Relaxed point defects in Ag2HgGeTe2Se2 (C2)

Each is one defect in a periodic cell, named by the atoms that it adds and removes. Nearby atoms may have rearranged, and its site needn't be the most stable one. Unless it was free, the lattice is the bulk crystal's, which may come from another functional.

One interstitial Ga atom (Ag12GaGe6Hg6Se12Te12, charge +3), relaxed in HSE06:
49
Lattice="-4.1194 9.1623 -5.5226 4.1194 9.1623 5.5226 5.2597 0 -10.9606" pbc="T T T"
Se 1.445 7.619 -14.518
Ag 2.837 12.372 -12.518
Ag 2.844 6.522 -12.447
Te 0.766 10.592 -11.871
Te 3.025 7.577 -9.975
Te 2.877 13.464 -9.989
Ag 1.059 9.557 -9.388
Se -0.822 7.748 -9.12
Se 5.755 10.714 -8.906
Se 5.901 4.735 -8.824
Ge 3.941 5.925 -8.193
Ge 3.891 11.954 -8.125
Ge 3.81 18.161 -8.051
Se 2.138 4.534 -7.57
Ag 0.173 6.237 -7.285
Se 1.99 10.788 -7.34
Ag 6.731 9.038 -7.184
Ag 0.08 12.543 -6.882
Te 4.891 13.714 -6.493
Te -2.08 10.475 -6.304
Te 4.828 7.335 -6.209
Hg 2.629 2.809 -5.482
Hg 2.631 8.907 -5.482
Hg 2.628 14.941 -5.485
Te 0.431 7.337 -4.758
Te 7.341 10.483 -4.657
Te 0.369 13.713 -4.473
Ag 5.176 12.546 -4.081
Ag -1.46 9.036 -3.755
Ag 5.09 6.233 -3.685
Se 3.269 10.788 -3.622
Se 3.124 4.533 -3.396
Ge 1.45 18.159 -2.915
Ge 1.319 5.925 -2.777
Ge 1.369 11.955 -2.837
Se -0.638 4.732 -2.145
Se -0.495 10.721 -2.045
Se 6.081 7.749 -1.851
Ag 4.207 9.562 -1.575
Te 2.238 7.579 -0.997
Te 2.391 13.464 -0.975
Hg 0.008 3.396 -0.006
Hg 0.005 8.898 0.002
Hg 0.007 14.147 0.005
Ga -0.005 18.154 -0.006
Te 4.493 10.593 0.909
Ag 2.417 6.526 1.477
Ag 2.414 12.368 1.552
Se 3.817 7.611 3.549

One interstitial Ga atom (Ag12GaGe6Hg6Se12Te12, charge +2, atomic moments summing to 0.7 μB), relaxed in HSE06:
49
Lattice="-4.1194 9.1623 -5.5226 4.1194 9.1623 5.5226 5.2597 0 -10.9606" pbc="T T T"
Se 1.503 7.585 -14.519
Ag 2.807 12.381 -12.54
Ag 2.806 6.487 -12.421
Te 0.752 10.553 -11.907
Te 3.02 7.566 -9.963
Te 2.903 13.466 -10.006
Ag 1.041 9.54 -9.409
Se -0.81 7.687 -9.139
Se 5.772 10.712 -8.946
Se 5.89 4.763 -8.83
Ge 3.943 5.933 -8.164
Ge 3.911 11.944 -8.155
Ge 3.797 18.092 -8.09
Se 2.133 4.568 -7.508
Se 1.999 10.791 -7.376
Ag 0.143 6.255 -7.218
Ag 6.759 9.139 -7.133
Ag 0.082 12.555 -6.961
Te 4.904 13.652 -6.468
Te -2.058 10.515 -6.32
Te 4.834 7.401 -6.227
Hg 2.626 2.747 -5.484
Hg 2.63 8.934 -5.482
Hg 2.627 14.885 -5.484
Te 0.425 7.401 -4.736
Te 7.317 10.517 -4.642
Te 0.352 13.652 -4.497
Ag 5.176 12.558 -4.004
Ag -1.487 9.147 -3.824
Ag 5.121 6.246 -3.748
Se 3.259 10.794 -3.589
Se 3.126 4.565 -3.458
Ge 1.465 18.091 -2.876
Ge 1.317 5.932 -2.801
Ge 1.349 11.948 -2.807
Se -0.629 4.76 -2.134
Se -0.508 10.717 -2.008
Se 6.071 7.688 -1.832
Ag 4.226 9.545 -1.559
Te 2.246 7.567 -1.007
Te 2.365 13.469 -0.959
Hg 0.005 3.323 -0.002
Hg 0.005 8.859 0.002
Hg 0.008 14.349 0.009
Ga -0.002 18.186 -0.006
Te 4.503 10.551 0.942
Ag 2.451 6.494 1.454
Ag 2.449 12.382 1.574
Se 3.764 7.577 3.552

One interstitial Ga atom (Ag12GaGe6Hg6Se12Te12, charge +1), relaxed in HSE06:
49
Lattice="-4.1194 9.1623 -5.5226 4.1194 9.1623 5.5226 5.2597 0 -10.9606" pbc="T T T"
Se 1.675 7.609 -14.404
Ag 2.661 12.307 -12.614
Ag 2.486 6.197 -12.352
Te 0.719 10.446 -11.861
Te 3.037 13.521 -10.186
Te 3.334 7.589 -10.112
Ga 0.951 5.985 -9.592
Ag 1.013 9.102 -9.461
Se 5.861 4.682 -8.952
Se -1.149 7.666 -8.983
Se 5.917 10.784 -9.045
Ge 3.909 11.872 -8.399
Ge 4.051 5.971 -8.186
Ge 3.948 18.079 -8.234
Se 2.022 10.664 -7.61
Se 2.172 4.721 -7.405
Ag 0.069 12.364 -7.13
Ag 0.131 6.444 -6.988
Ag 6.676 9.381 -7.044
Te 4.689 13.354 -6.411
Te 4.824 7.498 -6.261
Te -1.931 10.558 -6.335
Hg 2.439 14.941 -5.758
Hg 2.584 8.989 -5.505
Hg 2.657 2.575 -5.267
Te 7.233 10.503 -4.589
Te 0.344 13.524 -4.644
Te 0.4 7.538 -4.528
Ag 5.247 6.216 -3.872
Ag -1.686 9.347 -3.899
Ag 5.356 12.354 -3.817
Se 3.168 4.609 -3.54
Se 3.225 10.8 -3.519
Ge 1.304 5.857 -2.767
Ge 1.347 12.024 -2.783
Ge 1.191 18.176 -2.628
Se -0.61 4.707 -1.982
Se 6.126 7.76 -1.983
Se -0.498 10.749 -2.031
Ag 4.102 9.434 -1.526
Te 2.247 13.643 -0.961
Te 2.387 7.307 -0.901
Hg 0.411 9.043 -0.122
Hg 0.001 2.913 -0.022
Hg 0.006 14.996 -0.011
Te 4.413 10.512 0.972
Ag 2.582 12.576 1.514
Ag 2.628 6.334 1.672
Se 3.469 7.747 3.637
